Relaxed point defects in Ti4N5In (C2/m)

Each is one defect in a periodic cell, named by the atoms that it adds and removes. Nearby atoms may have rearranged, and its site needn't be the most stable one. Unless it was free, the lattice is the bulk crystal's, which may come from another functional.

One In vacancy (In17N90Ti72), relaxed in r2SCAN:
179
Lattice="0 -8.9945 0 7.7931 -4.4973 0.0066 -0.0258 0 28.9425" pbc="T T T"
Ti 5.195 -11.984 0.007
Ti 2.599 -7.487 0.002
Ti 0.001 -6.001 0.001
Ti 5.195 -6.004 0.007
Ti 0.001 -2.992 0.001
Ti 2.599 -1.507 0.002
N 6.881 -11.926 1.241
N 4.284 -10.56 1.238
N 1.8 -8.994 1.231
N 6.996 -8.994 1.234
N 4.284 -7.429 1.238
N 1.685 -6.063 1.236
N 6.881 -6.062 1.241
N 4.4 -4.497 1.233
N 1.685 -2.93 1.236
Ti 6.063 -10.429 2.411
Ti 3.455 -8.994 2.409
Ti 0.866 -7.56 2.404
Ti 6.063 -7.559 2.411
Ti 3.463 -5.931 2.409
Ti 0.855 -4.497 2.413
Ti 6.052 -4.497 2.416
Ti 3.463 -3.063 2.409
Ti 0.866 -1.434 2.404
N 5.226 -11.937 3.558
N 5.127 -8.994 3.568
N 2.63 -7.439 3.555
N 0.031 -6.052 3.553
N 5.226 -6.052 3.558
N 2.53 -4.497 3.562
N 7.724 -4.497 3.568
N 0.031 -2.942 3.553
N 2.63 -1.554 3.555
Ti 6.918 -11.987 4.797
Ti 4.321 -10.495 4.789
Ti 4.321 -7.493 4.789
Ti 1.721 -6.001 4.788
Ti 6.918 -6.001 4.797
Ti 1.721 -2.993 4.788
N 6.025 -10.541 6.038
N 3.511 -8.994 6.04
N 0.831 -7.449 6.034
N 6.025 -7.447 6.038
N 3.429 -6.043 6.036
N 0.915 -4.497 6.035
N 6.11 -4.497 6.042
N 3.429 -2.951 6.036
N 0.831 -1.544 6.034
Ti 0.045 -8.994 7.149
Ti 2.638 -4.497 7.147
Ti 2.567 -10.455 7.151
Ti 7.768 -10.448 7.157
Ti 5.238 -8.994 7.153
Ti 2.567 -7.533 7.151
Ti 7.768 -7.54 7.157
Ti 5.167 -5.95 7.155
Ti 5.167 -3.043 7.155
N 6.918 -11.991 8.396
N 4.322 -10.493 8.397
N 1.726 -8.994 8.407
N 6.918 -8.994 8.415
N 4.322 -7.495 8.397
N 1.725 -5.993 8.39
N 6.918 -5.997 8.396
N 4.318 -4.497 8.407
N 1.725 -3.001 8.39
Ti 6.048 -10.492 9.718
Ti 3.457 -8.994 9.718
Ti 6.048 -7.496 9.718
Ti 3.452 -6 9.723
Ti 0.855 -4.497 9.722
Ti 3.452 -2.994 9.723
Ti 0.84 -7.516 9.75
Ti 6.081 -4.497 9.755
Ti 0.84 -1.478 9.75
N 7.781 -4.497 10.634
N 5.185 -11.986 10.665
N 2.593 -10.493 10.664
N 7.778 -10.492 10.668
N 5.183 -8.994 10.678
N 2.593 -7.496 10.664
N 7.778 -7.496 10.668
N 5.185 -6.003 10.665
N 2.585 -4.497 10.675
In 2.536 -10.464 12.888
In 5.185 -8.994 12.909
In 2.536 -7.524 12.888
In -0.01 -6.057 12.886
In 5.236 -5.965 12.889
In 2.586 -4.497 12.909
In 5.236 -3.028 12.889
In -0.01 -2.936 12.886
In -0.013 0 14.471
In 5.183 -8.994 16.041
In 2.583 -4.497 16.042
In 2.532 -10.462 16.061
In 2.532 -7.526 16.061
In -0.015 -6.058 16.058
In 5.232 -5.967 16.062
In 5.232 -3.027 16.062
In -0.015 -2.936 16.058
N -0.013 -8.994 18.317
N 5.183 -8.994 18.276
N 2.584 -7.488 18.286
N -0.01 -5.995 18.282
N 5.176 -5.995 18.287
N 2.586 -4.497 18.272
N -0.01 -2.998 18.282
N 5.176 -2.998 18.287
N 2.584 -1.505 18.286
Ti 6.929 -12.013 19.2
Ti 4.316 -10.497 19.228
Ti 1.688 -8.994 19.195
Ti 6.914 -8.994 19.229
Ti 4.316 -7.491 19.228
Ti 1.721 -5.995 19.233
Ti 6.929 -5.975 19.2
Ti 4.312 -4.497 19.233
Ti 1.721 -2.999 19.233
N 3.451 -8.994 20.543
N 0.85 -4.497 20.536
N 6.042 -4.497 20.544
N 6.043 -10.49 20.56
N 0.85 -7.494 20.554
N 6.043 -7.498 20.56
N 3.447 -5.996 20.554
N 3.447 -2.998 20.554
N 0.85 -1.5 20.554
Ti 2.602 -10.448 21.796
Ti 5.13 -8.994 21.804
Ti 2.602 -7.541 21.796
Ti 0 -5.951 21.794
Ti 5.202 -5.957 21.8
Ti 2.53 -4.497 21.798
Ti 7.724 -4.497 21.802
Ti 0 -3.043 21.794
Ti 5.202 -3.036 21.8
N 6.938 -11.947 22.917
N 4.34 -10.54 22.915
N 1.659 -8.994 22.909
N 6.854 -8.994 22.916
N 4.34 -7.448 22.915
N 1.744 -6.044 22.913
N 6.938 -6.041 22.917
N 4.258 -4.497 22.911
N 1.744 -2.95 22.913
Ti 6.048 -10.498 24.162
Ti 0.85 -7.49 24.154
Ti 6.048 -7.49 24.162
Ti 3.447 -5.998 24.162
Ti 3.447 -2.996 24.162
Ti 0.85 -1.503 24.154
N 5.138 -11.936 25.396
N 7.738 -10.549 25.398
N 0.045 -8.994 25.383
N 5.238 -8.994 25.388
N 2.542 -7.439 25.393
N 7.738 -7.439 25.398
N 5.138 -6.052 25.396
N 2.642 -4.497 25.383
N 2.542 -1.554 25.393
Ti 6.903 -12.057 26.546
Ti 4.306 -10.428 26.542
Ti 1.717 -8.994 26.535
Ti 6.913 -8.994 26.538
Ti 4.306 -7.56 26.542
Ti 1.706 -5.932 26.539
Ti 6.903 -5.931 26.546
Ti 4.314 -4.497 26.541
Ti 1.706 -3.062 26.539
N 6.083 -10.561 27.714
N 3.369 -8.994 27.718
N 0.887 -7.429 27.709
N 6.083 -7.428 27.714
N 3.485 -6.062 27.713
N 0.772 -4.497 27.717
N 5.969 -4.497 27.72
N 3.485 -2.931 27.713
N 0.887 -1.565 27.709
